Relaxed structures from a DFT study of an adlayer of CO on Co/Si-terminated CoSi2(110)

They can include metastable forms and reference structures, such as a clean host or a free molecule. Learned potentials proposed many of the starting structures, and made any amorphous part.

A slab (CCo30OSi60), relaxed in rev-vdW-DF2 with the first 54 atoms held:
92
Lattice="11.3475 0 0 -3.7825 10.6985 0 0 0 25" pbc="T T F"
Co 0 0 6
Si 6.935 0.446 6
Si 9.456 1.337 6
Co 5.043 1.783 6
Si 0.63 2.229 6
Si 3.152 3.12 6
Co -1.261 3.566 6
Si 5.674 4.012 6
Si 8.195 4.904 6
Co 3.783 5.349 6
Si -0.63 5.795 6
Si 1.891 6.687 6
Co -2.522 7.132 6
Si 4.413 7.578 6
Si 6.935 8.47 6
Co 2.522 8.915 6
Si -1.891 9.361 6
Si 0.63 10.253 6
Si 1.261 0.446 7.891
Co 8.195 0.892 7.891
Si 3.783 1.337 7.891
Si 6.304 2.229 7.891
Co 1.891 2.675 7.891
Si 8.826 3.12 7.891
Si 0 4.012 7.891
Co 6.935 4.458 7.891
Si 2.522 4.904 7.891
Si 5.043 5.795 7.891
Co 0.63 6.241 7.891
Si 7.565 6.687 7.891
Si -1.261 7.578 7.891
Co 5.674 8.024 7.891
Si 1.261 8.47 7.891
Si 3.782 9.361 7.891
Co -0.63 9.807 7.891
Si 6.304 10.253 7.891
Co 0 0 9.783
Si 6.935 0.446 9.783
Si 9.456 1.337 9.783
Co 5.043 1.783 9.783
Si 0.63 2.229 9.783
Si 3.152 3.12 9.783
Co -1.261 3.566 9.783
Si 5.674 4.012 9.783
Si 8.195 4.904 9.783
Co 3.783 5.349 9.783
Si -0.63 5.795 9.783
Si 1.891 6.687 9.783
Co -2.522 7.132 9.783
Si 4.413 7.578 9.783
Si 6.935 8.47 9.783
Co 2.522 8.915 9.783
Si -1.891 9.361 9.783
Si 0.63 10.253 9.783
Co 8.172 0.896 11.615
Co 1.916 2.668 11.609
Co 6.94 4.433 11.642
Co -0.637 9.831 11.623
Si 1.244 0.459 11.713
Si 3.821 1.351 11.748
Si 6.267 2.21 11.745
Si 8.848 3.106 11.713
Si 0.007 3.98 11.699
Si 2.536 4.901 11.685
Si 5.049 5.789 11.676
Co 0.616 6.23 11.653
Si 7.578 6.666 11.689
Si -1.268 7.599 11.689
Co 5.69 8.034 11.682
Si 1.251 8.473 11.678
Si 3.763 9.367 11.687
Si 6.3 10.289 11.698
Si 5.701 4.038 13.546
Co 3.798 5.336 13.548
Si -0.656 5.743 13.517
Si 1.907 6.686 13.51
Co -2.512 7.133 13.544
Si 4.348 7.564 13.484
Si 7.014 8.535 13.492
Co 2.491 8.927 13.547
Co -0.021 0.079 13.575
Si 6.984 0.44 13.571
Si 9.338 1.281 13.596
Si 0.763 2.291 13.602
Si 3.098 3.12 13.572
Co -1.231 3.491 13.577
Si 8.211 4.883 13.561
Si -1.869 9.397 13.584
Si 0.568 10.215 13.562
Co 5.044 1.778 13.739
C 5.032 1.77 15.509
O 5.026 1.763 16.663

A slab (CCo30OSi60), relaxed in rev-vdW-DF2 with the first 54 atoms held:
92
Lattice="11.3475 0 0 -3.7825 10.6985 0 0 0 25" pbc="T T F"
Co 0 0 6
Si 6.935 0.446 6
Si 9.456 1.337 6
Co 5.043 1.783 6
Si 0.63 2.229 6
Si 3.152 3.12 6
Co -1.261 3.566 6
Si 5.674 4.012 6
Si 8.195 4.904 6
Co 3.783 5.349 6
Si -0.63 5.795 6
Si 1.891 6.687 6
Co -2.522 7.132 6
Si 4.413 7.578 6
Si 6.935 8.47 6
Co 2.522 8.915 6
Si -1.891 9.361 6
Si 0.63 10.253 6
Si 1.261 0.446 7.891
Co 8.195 0.892 7.891
Si 3.783 1.337 7.891
Si 6.304 2.229 7.891
Co 1.891 2.675 7.891
Si 8.826 3.12 7.891
Si 0 4.012 7.891
Co 6.935 4.458 7.891
Si 2.522 4.904 7.891
Si 5.043 5.795 7.891
Co 0.63 6.241 7.891
Si 7.565 6.687 7.891
Si -1.261 7.578 7.891
Co 5.674 8.024 7.891
Si 1.261 8.47 7.891
Si 3.782 9.361 7.891
Co -0.63 9.807 7.891
Si 6.304 10.253 7.891
Co 0 0 9.783
Si 6.935 0.446 9.783
Si 9.456 1.337 9.783
Co 5.043 1.783 9.783
Si 0.63 2.229 9.783
Si 3.152 3.12 9.783
Co -1.261 3.566 9.783
Si 5.674 4.012 9.783
Si 8.195 4.904 9.783
Co 3.783 5.349 9.783
Si -0.63 5.795 9.783
Si 1.891 6.687 9.783
Co -2.522 7.132 9.783
Si 4.413 7.578 9.783
Si 6.935 8.47 9.783
Co 2.522 8.915 9.783
Si -1.891 9.361 9.783
Si 0.63 10.253 9.783
Co 8.172 0.897 11.612
Co 1.916 2.669 11.611
Co 6.942 4.433 11.633
Co -0.637 9.832 11.631
Si 1.241 0.46 11.713
Si 3.821 1.353 11.748
Si 6.267 2.212 11.746
Si 8.847 3.106 11.714
Si 0.006 3.978 11.699
Si 2.539 4.9 11.686
Si 5.052 5.789 11.677
Co 0.614 6.23 11.666
Si 7.576 6.665 11.69
Si -1.271 7.6 11.689
Co 5.69 8.035 11.67
Si 1.252 8.476 11.678
Si 3.765 9.366 11.686
Si 6.299 10.288 11.699
Co 3.805 5.337 13.548
Si -0.682 5.735 13.506
Si 1.929 6.693 13.497
Co -2.52 7.133 13.544
Si 4.367 7.57 13.492
Si 6.994 8.532 13.502
Co 2.496 8.928 13.548
Co -0.024 0.079 13.578
Si 6.986 0.442 13.572
Si 9.329 1.277 13.599
Si 0.759 2.29 13.598
Si 3.102 3.122 13.573
Co -1.234 3.488 13.579
Si 5.719 4.045 13.553
Si 8.194 4.876 13.573
Si -1.884 9.391 13.576
Si 0.581 10.22 13.557
Co 5.045 1.783 13.739
C 5.058 1.79 15.509
O 5.069 1.795 16.664

A slab (C4Co30O4Si60), relaxed in rev-vdW-DF2 with the first 54 atoms held:
98
Lattice="11.3475 0 0 -3.7825 10.6985 0 0 0 25" pbc="T T F"
Co 0 0 6
Si 6.935 0.446 6
Si 9.456 1.337 6
Co 5.043 1.783 6
Si 0.63 2.229 6
Si 3.152 3.12 6
Co -1.261 3.566 6
Si 5.674 4.012 6
Si 8.195 4.904 6
Co 3.783 5.349 6
Si -0.63 5.795 6
Si 1.891 6.687 6
Co -2.522 7.132 6
Si 4.413 7.578 6
Si 6.935 8.47 6
Co 2.522 8.915 6
Si -1.891 9.361 6
Si 0.63 10.253 6
Si 1.261 0.446 7.891
Co 8.195 0.892 7.891
Si 3.783 1.337 7.891
Si 6.304 2.229 7.891
Co 1.891 2.675 7.891
Si 8.826 3.12 7.891
Si 0 4.012 7.891
Co 6.935 4.458 7.891
Si 2.522 4.904 7.891
Si 5.043 5.795 7.891
Co 0.63 6.241 7.891
Si 7.565 6.687 7.891
Si -1.261 7.578 7.891
Co 5.674 8.024 7.891
Si 1.261 8.47 7.891
Si 3.782 9.361 7.891
Co -0.63 9.807 7.891
Si 6.304 10.253 7.891
Co 0 0 9.783
Si 6.935 0.446 9.783
Si 9.456 1.337 9.783
Co 5.043 1.783 9.783
Si 0.63 2.229 9.783
Si 3.152 3.12 9.783
Co -1.261 3.566 9.783
Si 5.674 4.012 9.783
Si 8.195 4.904 9.783
Co 3.783 5.349 9.783
Si -0.63 5.795 9.783
Si 1.891 6.687 9.783
Co -2.522 7.132 9.783
Si 4.413 7.578 9.783
Si 6.935 8.47 9.783
Co 2.522 8.915 9.783
Si -1.891 9.361 9.783
Si 0.63 10.253 9.783
Co 8.184 0.919 11.65
Co 1.888 2.688 11.612
Co 6.934 4.458 11.607
Co 0.633 6.227 11.612
Co 5.684 7.996 11.649
Co -0.63 9.807 11.621
Si 1.25 0.454 11.689
Si 3.801 1.346 11.725
Si 6.258 2.238 11.742
Si 8.853 3.149 11.742
Si -0.031 3.999 11.744
Si 2.552 4.916 11.743
Si 5.015 5.766 11.743
Si 7.61 6.678 11.742
Si -1.28 7.569 11.726
Si 1.271 8.461 11.689
Si 3.781 9.361 11.674
Si 6.306 10.252 11.674
Co 0.001 0.002 13.543
Si 6.94 0.429 13.539
Si 9.456 1.315 13.541
Si 4.413 7.599 13.542
Si 6.928 8.486 13.54
Co 2.521 8.913 13.543
Si 0.697 2.234 13.595
Si 3.045 3.083 13.571
Si 5.775 4.048 13.597
Si 8.093 4.867 13.596
Si -0.524 5.832 13.572
Si 1.824 6.682 13.594
Si -1.841 9.397 13.568
Si 0.58 10.216 13.568
Co 5.016 1.816 13.724
Co -1.269 3.603 13.736
Co 3.788 5.312 13.735
Co -2.496 7.099 13.724
C 4.999 1.786 15.492
C -1.257 3.589 15.504
C 3.76 5.32 15.504
C -2.484 7.126 15.493
O 4.987 1.774 16.646
O -2.477 7.136 16.646
O -1.253 3.586 16.658
O 3.743 5.319 16.657

A slab (C4Co30O4Si60), relaxed in rev-vdW-DF2 with the first 54 atoms held:
98
Lattice="11.3475 0 0 -3.7825 10.6985 0 0 0 25" pbc="T T F"
Co 0 0 6
Si 6.935 0.446 6
Si 9.456 1.337 6
Co 5.043 1.783 6
Si 0.63 2.229 6
Si 3.152 3.12 6
Co -1.261 3.566 6
Si 5.674 4.012 6
Si 8.195 4.904 6
Co 3.783 5.349 6
Si -0.63 5.795 6
Si 1.891 6.687 6
Co -2.522 7.132 6
Si 4.413 7.578 6
Si 6.935 8.47 6
Co 2.522 8.915 6
Si -1.891 9.361 6
Si 0.63 10.253 6
Si 1.261 0.446 7.891
Co 8.195 0.892 7.891
Si 3.783 1.337 7.891
Si 6.304 2.229 7.891
Co 1.891 2.675 7.891
Si 8.826 3.12 7.891
Si 0 4.012 7.891
Co 6.935 4.458 7.891
Si 2.522 4.904 7.891
Si 5.043 5.795 7.891
Co 0.63 6.241 7.891
Si 7.565 6.687 7.891
Si -1.261 7.578 7.891
Co 5.674 8.024 7.891
Si 1.261 8.47 7.891
Si 3.782 9.361 7.891
Co -0.63 9.807 7.891
Si 6.304 10.253 7.891
Co 0 0 9.783
Si 6.935 0.446 9.783
Si 9.456 1.337 9.783
Co 5.043 1.783 9.783
Si 0.63 2.229 9.783
Si 3.152 3.12 9.783
Co -1.261 3.566 9.783
Si 5.674 4.012 9.783
Si 8.195 4.904 9.783
Co 3.783 5.349 9.783
Si -0.63 5.795 9.783
Si 1.891 6.687 9.783
Co -2.522 7.132 9.783
Si 4.413 7.578 9.783
Si 6.935 8.47 9.783
Co 2.522 8.915 9.783
Si -1.891 9.361 9.783
Si 0.63 10.253 9.783
Co 8.192 0.912 11.613
Co 1.895 2.655 11.614
Co 6.945 4.444 11.613
Co 0.614 6.235 11.631
Co 5.69 8.03 11.631
Co -0.64 9.822 11.612
Si 1.222 0.435 11.735
Si 8.864 3.132 11.735
Si -0.02 3.986 11.716
Si 2.53 4.895 11.703
Si 5.041 5.79 11.702
Si 7.601 6.679 11.714
Si -1.295 7.587 11.714
Si 1.263 8.475 11.702
Si 3.774 9.37 11.703
Si 6.324 10.278 11.717
Si 3.816 1.344 11.763
Si 6.272 2.223 11.762
Si -0.588 5.808 13.524
Si 6.893 8.453 13.527
Si 7.032 0.456 13.607
Si 9.375 1.312 13.572
Si 0.712 2.254 13.573
Si 3.056 3.11 13.607
Si 5.758 4.066 13.605
Si 8.122 4.876 13.572
Co 3.789 5.334 13.561
Si 1.867 6.676 13.566
Si 4.438 7.589 13.567
Co 2.515 8.931 13.56
Si -1.818 9.393 13.569
Si 0.547 10.2 13.606
Co 11.337 0.001 13.728
Co 5.045 1.784 13.739
Co -1.25 3.565 13.728
Co -2.519 7.134 13.717
C 5.054 1.787 15.509
C -1.203 3.58 15.493
C -2.493 7.144 15.483
C 7.499 10.68 15.493
O -1.171 3.591 16.647
O -2.471 7.151 16.636
O 7.458 10.663 16.646
O 5.061 1.789 16.662

A slab (C4Co30O4Si60), relaxed in rev-vdW-DF2 with the first 54 atoms held:
98
Lattice="11.3475 0 0 -3.7825 10.6985 0 0 0 25" pbc="T T F"
Co 0 0 6
Si 6.935 0.446 6
Si 9.456 1.337 6
Co 5.043 1.783 6
Si 0.63 2.229 6
Si 3.152 3.12 6
Co -1.261 3.566 6
Si 5.674 4.012 6
Si 8.195 4.904 6
Co 3.783 5.349 6
Si -0.63 5.795 6
Si 1.891 6.687 6
Co -2.522 7.132 6
Si 4.413 7.578 6
Si 6.935 8.47 6
Co 2.522 8.915 6
Si -1.891 9.361 6
Si 0.63 10.253 6
Si 1.261 0.446 7.891
Co 8.195 0.892 7.891
Si 3.783 1.337 7.891
Si 6.304 2.229 7.891
Co 1.891 2.675 7.891
Si 8.826 3.12 7.891
Si 0 4.012 7.891
Co 6.935 4.458 7.891
Si 2.522 4.904 7.891
Si 5.043 5.795 7.891
Co 0.63 6.241 7.891
Si 7.565 6.687 7.891
Si -1.261 7.578 7.891
Co 5.674 8.024 7.891
Si 1.261 8.47 7.891
Si 3.782 9.361 7.891
Co -0.63 9.807 7.891
Si 6.304 10.253 7.891
Co 0 0 9.783
Si 6.935 0.446 9.783
Si 9.456 1.337 9.783
Co 5.043 1.783 9.783
Si 0.63 2.229 9.783
Si 3.152 3.12 9.783
Co -1.261 3.566 9.783
Si 5.674 4.012 9.783
Si 8.195 4.904 9.783
Co 3.783 5.349 9.783
Si -0.63 5.795 9.783
Si 1.891 6.687 9.783
Co -2.522 7.132 9.783
Si 4.413 7.578 9.783
Si 6.935 8.47 9.783
Co 2.522 8.915 9.783
Si -1.891 9.361 9.783
Si 0.63 10.253 9.783
Co 1.888 2.689 11.612
Co 6.935 4.458 11.607
Co 0.634 6.227 11.611
Co -0.63 9.807 11.619
Si 1.251 0.455 11.688
Co 8.184 0.919 11.654
Si 3.8 1.346 11.725
Si 6.258 2.239 11.741
Si 8.853 3.15 11.742
Si -0.031 4 11.743
Si 2.553 4.916 11.743
Si 5.016 5.765 11.741
Si 7.612 6.677 11.741
Si -1.278 7.57 11.725
Co 5.685 7.997 11.655
Si 1.27 8.461 11.688
Si 3.78 9.362 11.673
Si 6.306 10.253 11.673
Co 0.003 0.003 13.542
Si 6.932 0.427 13.536
Si 9.464 1.319 13.537
Si 4.403 7.596 13.536
Si 6.94 8.488 13.535
Co 2.519 8.913 13.542
Si 0.697 2.236 13.595
Si 3.043 3.083 13.572
Si 5.776 4.048 13.595
Si 8.093 4.869 13.596
Si -0.521 5.831 13.571
Si 1.824 6.68 13.595
Si -1.838 9.399 13.568
Si 0.577 10.217 13.569
Co 5.015 1.818 13.723
Co -1.269 3.605 13.735
Co 3.79 5.311 13.736
Co -2.491 7.099 13.723
C 4.995 1.796 15.492
C -1.265 3.6 15.504
C 3.779 5.317 15.504
C -2.453 7.124 15.491
O 4.982 1.793 16.645
O -2.425 7.13 16.644
O -1.267 3.608 16.657
O 3.777 5.313 16.658

A slab (C4Co30O4Si60), relaxed in rev-vdW-DF2 with the first 54 atoms held:
98
Lattice="11.3475 0 0 -3.7825 10.6985 0 0 0 25" pbc="T T F"
Co 0 0 6
Si 6.935 0.446 6
Si 9.456 1.337 6
Co 5.043 1.783 6
Si 0.63 2.229 6
Si 3.152 3.12 6
Co -1.261 3.566 6
Si 5.674 4.012 6
Si 8.195 4.904 6
Co 3.783 5.349 6
Si -0.63 5.795 6
Si 1.891 6.687 6
Co -2.522 7.132 6
Si 4.413 7.578 6
Si 6.935 8.47 6
Co 2.522 8.915 6
Si -1.891 9.361 6
Si 0.63 10.253 6
Si 1.261 0.446 7.891
Co 8.195 0.892 7.891
Si 3.783 1.337 7.891
Si 6.304 2.229 7.891
Co 1.891 2.675 7.891
Si 8.826 3.12 7.891
Si 0 4.012 7.891
Co 6.935 4.458 7.891
Si 2.522 4.904 7.891
Si 5.043 5.795 7.891
Co 0.63 6.241 7.891
Si 7.565 6.687 7.891
Si -1.261 7.578 7.891
Co 5.674 8.024 7.891
Si 1.261 8.47 7.891
Si 3.782 9.361 7.891
Co -0.63 9.807 7.891
Si 6.304 10.253 7.891
Co 0 0 9.783
Si 6.935 0.446 9.783
Si 9.456 1.337 9.783
Co 5.043 1.783 9.783
Si 0.63 2.229 9.783
Si 3.152 3.12 9.783
Co -1.261 3.566 9.783
Si 5.674 4.012 9.783
Si 8.195 4.904 9.783
Co 3.783 5.349 9.783
Si -0.63 5.795 9.783
Si 1.891 6.687 9.783
Co -2.522 7.132 9.783
Si 4.413 7.578 9.783
Si 6.935 8.47 9.783
Co 2.522 8.915 9.783
Si -1.891 9.361 9.783
Si 0.63 10.253 9.783
Co 1.886 2.69 11.608
Co 6.935 4.458 11.608
Co 0.635 6.226 11.608
Co -0.63 9.807 11.613
Si 1.255 0.456 11.684
Co 8.184 0.919 11.675
Si 3.797 1.346 11.722
Si 6.255 2.242 11.74
Si 8.852 3.155 11.739
Si -0.03 4.001 11.741
Si 2.552 4.915 11.741
Si 5.017 5.761 11.739
Si 7.614 6.673 11.74
Si -1.275 7.569 11.722
Co 5.685 7.997 11.674
Si 1.266 8.459 11.684
Si 3.779 9.361 11.669
Si 6.307 10.253 11.669
Co 0.011 0.005 13.539
Si 6.895 0.418 13.517
Si 9.498 1.334 13.518
Si 4.371 7.582 13.518
Si 6.974 8.497 13.518
Co 2.511 8.91 13.539
Si 0.702 2.239 13.596
Si 3.039 3.084 13.569
Si 5.774 4.045 13.598
Si 8.095 4.87 13.598
Si -0.517 5.831 13.569
Si 1.819 6.676 13.595
Si -1.83 9.4 13.568
Si 0.569 10.214 13.568
Co 5.005 1.817 13.722
Co -1.266 3.609 13.734
Co 3.787 5.307 13.734
Co -2.484 7.098 13.722
C 4.948 1.78 15.489
C -1.244 3.603 15.503
C 3.764 5.313 15.503
C -2.425 7.136 15.489
O 4.906 1.762 16.642
O -2.383 7.155 16.642
O -1.233 3.606 16.657
O 3.751 5.309 16.657

A slab (C6Co30O6Si60), relaxed in rev-vdW-DF2 with the first 54 atoms held:
102
Lattice="11.3475 0 0 -3.7825 10.6985 0 0 0 25" pbc="T T F"
Co 0 0 6
Si 6.935 0.446 6
Si 9.456 1.337 6
Co 5.043 1.783 6
Si 0.63 2.229 6
Si 3.152 3.12 6
Co -1.261 3.566 6
Si 5.674 4.012 6
Si 8.195 4.904 6
Co 3.783 5.349 6
Si -0.63 5.795 6
Si 1.891 6.687 6
Co -2.522 7.132 6
Si 4.413 7.578 6
Si 6.935 8.47 6
Co 2.522 8.915 6
Si -1.891 9.361 6
Si 0.63 10.253 6
Si 1.261 0.446 7.891
Co 8.195 0.892 7.891
Si 3.783 1.337 7.891
Si 6.304 2.229 7.891
Co 1.891 2.675 7.891
Si 8.826 3.12 7.891
Si 0 4.012 7.891
Co 6.935 4.458 7.891
Si 2.522 4.904 7.891
Si 5.043 5.795 7.891
Co 0.63 6.241 7.891
Si 7.565 6.687 7.891
Si -1.261 7.578 7.891
Co 5.674 8.024 7.891
Si 1.261 8.47 7.891
Si 3.782 9.361 7.891
Co -0.63 9.807 7.891
Si 6.304 10.253 7.891
Co 0 0 9.783
Si 6.935 0.446 9.783
Si 9.456 1.337 9.783
Co 5.043 1.783 9.783
Si 0.63 2.229 9.783
Si 3.152 3.12 9.783
Co -1.261 3.566 9.783
Si 5.674 4.012 9.783
Si 8.195 4.904 9.783
Co 3.783 5.349 9.783
Si -0.63 5.795 9.783
Si 1.891 6.687 9.783
Co -2.522 7.132 9.783
Si 4.413 7.578 9.783
Si 6.935 8.47 9.783
Co 2.522 8.915 9.783
Si -1.891 9.361 9.783
Si 0.63 10.253 9.783
Co 8.195 0.892 11.61
Co 1.891 2.674 11.607
Co 6.934 4.458 11.61
Co 0.63 6.241 11.607
Co 5.674 8.024 11.61
Co -0.631 9.807 11.607
Si 1.23 0.44 11.735
Si 3.813 1.343 11.734
Si 6.273 2.223 11.736
Si 8.857 3.127 11.735
Si -0.03 4.006 11.735
Si 2.552 4.909 11.734
Si 5.011 5.789 11.736
Si 7.597 6.693 11.736
Si -1.291 7.573 11.735
Si 1.291 8.475 11.734
Si 3.751 9.355 11.736
Si 6.335 10.258 11.735
Si 7.021 0.472 13.581
Si 9.37 1.31 13.58
Si 0.721 2.258 13.584
Si 3.061 3.091 13.583
Si 5.759 4.04 13.581
Si 8.109 4.878 13.581
Si -0.539 5.823 13.583
Si 1.8 6.658 13.582
Si 4.499 7.605 13.582
Si 6.849 8.441 13.581
Si -1.801 9.391 13.583
Si 0.539 10.225 13.583
Co 0.001 0 13.724
Co 5.042 1.783 13.723
Co -1.26 3.567 13.723
Co 3.779 5.348 13.724
Co -2.519 7.134 13.724
Co 2.519 8.915 13.724
C 5.048 1.785 15.489
C 10.082 3.564 15.489
C 3.769 5.344 15.489
C -2.507 7.138 15.489
C 2.511 8.911 15.489
C 7.561 10.697 15.489
O 5.053 1.785 16.643
O 10.077 3.563 16.643
O 3.761 5.341 16.643
O -2.499 7.141 16.643
O 2.505 8.908 16.643
O 7.556 10.696 16.643

A slab (C6Co30O6Si60), relaxed in rev-vdW-DF2 with the first 54 atoms held:
102
Lattice="11.3475 0 0 -3.7825 10.6985 0 0 0 25" pbc="T T F"
Co 0 0 6
Si 6.935 0.446 6
Si 9.456 1.337 6
Co 5.043 1.783 6
Si 0.63 2.229 6
Si 3.152 3.12 6
Co -1.261 3.566 6
Si 5.674 4.012 6
Si 8.195 4.904 6
Co 3.783 5.349 6
Si -0.63 5.795 6
Si 1.891 6.687 6
Co -2.522 7.132 6
Si 4.413 7.578 6
Si 6.935 8.47 6
Co 2.522 8.915 6
Si -1.891 9.361 6
Si 0.63 10.253 6
Si 1.261 0.446 7.891
Co 8.195 0.892 7.891
Si 3.783 1.337 7.891
Si 6.304 2.229 7.891
Co 1.891 2.675 7.891
Si 8.826 3.12 7.891
Si 0 4.012 7.891
Co 6.935 4.458 7.891
Si 2.522 4.904 7.891
Si 5.043 5.795 7.891
Co 0.63 6.241 7.891
Si 7.565 6.687 7.891
Si -1.261 7.578 7.891
Co 5.674 8.024 7.891
Si 1.261 8.47 7.891
Si 3.782 9.361 7.891
Co -0.63 9.807 7.891
Si 6.304 10.253 7.891
Co 0 0 9.783
Si 6.935 0.446 9.783
Si 9.456 1.337 9.783
Co 5.043 1.783 9.783
Si 0.63 2.229 9.783
Si 3.152 3.12 9.783
Co -1.261 3.566 9.783
Si 5.674 4.012 9.783
Si 8.195 4.904 9.783
Co 3.783 5.349 9.783
Si -0.63 5.795 9.783
Si 1.891 6.687 9.783
Co -2.522 7.132 9.783
Si 4.413 7.578 9.783
Si 6.935 8.47 9.783
Co 2.522 8.915 9.783
Si -1.891 9.361 9.783
Si 0.63 10.253 9.783
Co 8.196 0.892 11.609
Co 1.892 2.675 11.608
Co 6.936 4.458 11.608
Co 0.632 6.241 11.609
Co 5.675 8.024 11.608
Co -0.629 9.807 11.608
Si 1.231 0.44 11.733
Si 3.814 1.343 11.736
Si 6.274 2.223 11.734
Si 8.858 3.126 11.736
Si -0.03 4.006 11.734
Si 2.554 4.909 11.736
Si 5.013 5.789 11.733
Si 7.597 6.692 11.736
Si -1.291 7.572 11.733
Si 1.293 8.475 11.736
Si 3.753 9.355 11.734
Si 6.336 10.258 11.736
Si 7.024 0.474 13.58
Si 9.369 1.309 13.584
Si 0.72 2.257 13.58
Si 3.064 3.092 13.583
Si 5.764 4.04 13.58
Si 8.108 4.875 13.583
Si -0.541 5.823 13.58
Si 1.804 6.658 13.584
Si 4.502 7.606 13.58
Si 6.847 8.441 13.583
Si -1.801 9.389 13.579
Si 0.543 10.225 13.583
Co 0.003 0 13.723
Co 5.046 1.784 13.723
Co -1.258 3.567 13.723
Co 3.786 5.349 13.723
Co -2.519 7.133 13.723
Co 2.525 8.916 13.723
C 0.023 0.003 15.489
C 5.061 1.79 15.489
C -1.241 3.573 15.489
C 3.805 5.353 15.489
C -2.502 7.139 15.489
C 2.542 8.922 15.489
O 0.037 0.009 16.642
O 5.073 1.795 16.642
O -1.228 3.576 16.642
O 3.819 5.359 16.642
O -2.489 7.143 16.642
O 2.557 8.926 16.642

A slab (C6Co30O6Si60), relaxed in rev-vdW-DF2 with the first 54 atoms held:
102
Lattice="11.3475 0 0 -3.7825 10.6985 0 0 0 25" pbc="T T F"
Co 0 0 6
Si 6.935 0.446 6
Si 9.456 1.337 6
Co 5.043 1.783 6
Si 0.63 2.229 6
Si 3.152 3.12 6
Co -1.261 3.566 6
Si 5.674 4.012 6
Si 8.195 4.904 6
Co 3.783 5.349 6
Si -0.63 5.795 6
Si 1.891 6.687 6
Co -2.522 7.132 6
Si 4.413 7.578 6
Si 6.935 8.47 6
Co 2.522 8.915 6
Si -1.891 9.361 6
Si 0.63 10.253 6
Si 1.261 0.446 7.891
Co 8.195 0.892 7.891
Si 3.783 1.337 7.891
Si 6.304 2.229 7.891
Co 1.891 2.675 7.891
Si 8.826 3.12 7.891
Si 0 4.012 7.891
Co 6.935 4.458 7.891
Si 2.522 4.904 7.891
Si 5.043 5.795 7.891
Co 0.63 6.241 7.891
Si 7.565 6.687 7.891
Si -1.261 7.578 7.891
Co 5.674 8.024 7.891
Si 1.261 8.47 7.891
Si 3.782 9.361 7.891
Co -0.63 9.807 7.891
Si 6.304 10.253 7.891
Co 0 0 9.783
Si 6.935 0.446 9.783
Si 9.456 1.337 9.783
Co 5.043 1.783 9.783
Si 0.63 2.229 9.783
Si 3.152 3.12 9.783
Co -1.261 3.566 9.783
Si 5.674 4.012 9.783
Si 8.195 4.904 9.783
Co 3.783 5.349 9.783
Si -0.63 5.795 9.783
Si 1.891 6.687 9.783
Co -2.522 7.132 9.783
Si 4.413 7.578 9.783
Si 6.935 8.47 9.783
Co 2.522 8.915 9.783
Si -1.891 9.361 9.783
Si 0.63 10.253 9.783
Co 8.195 0.892 11.608
Co 1.891 2.675 11.608
Co 6.934 4.458 11.609
Co 0.63 6.241 11.609
Co 5.674 8.024 11.608
Co -0.63 9.807 11.609
Si 1.23 0.44 11.735
Si 3.813 1.343 11.735
Si 6.273 2.223 11.735
Si 8.857 3.126 11.735
Si -0.031 4.006 11.735
Si 2.552 4.909 11.735
Si 5.012 5.789 11.735
Si 7.596 6.692 11.735
Si -1.292 7.572 11.735
Si 1.292 8.476 11.735
Si 3.752 9.356 11.734
Si 6.335 10.258 11.735
Si 7.023 0.475 13.581
Si 9.368 1.309 13.582
Si 0.719 2.257 13.581
Si 3.063 3.092 13.581
Si 5.762 4.04 13.582
Si 8.107 4.875 13.582
Si -0.542 5.823 13.581
Si 1.802 6.66 13.582
Si 4.502 7.605 13.581
Si 6.846 8.441 13.582
Si -1.803 9.389 13.581
Si 0.542 10.224 13.582
Co 0 0 13.723
Co 5.043 1.783 13.723
Co -1.261 3.566 13.723
Co 3.782 5.349 13.723
Co -2.522 7.132 13.723
Co 2.523 8.916 13.723
C 0 0 15.489
C 5.037 1.781 15.489
C -1.259 3.567 15.489
C 3.775 5.347 15.489
C -2.522 7.133 15.489
C 2.539 8.922 15.489
O 0.001 0.001 16.642
O 5.032 1.78 16.643
O -1.258 3.567 16.642
O 3.77 5.345 16.643
O -2.521 7.133 16.643
O 2.55 8.926 16.642
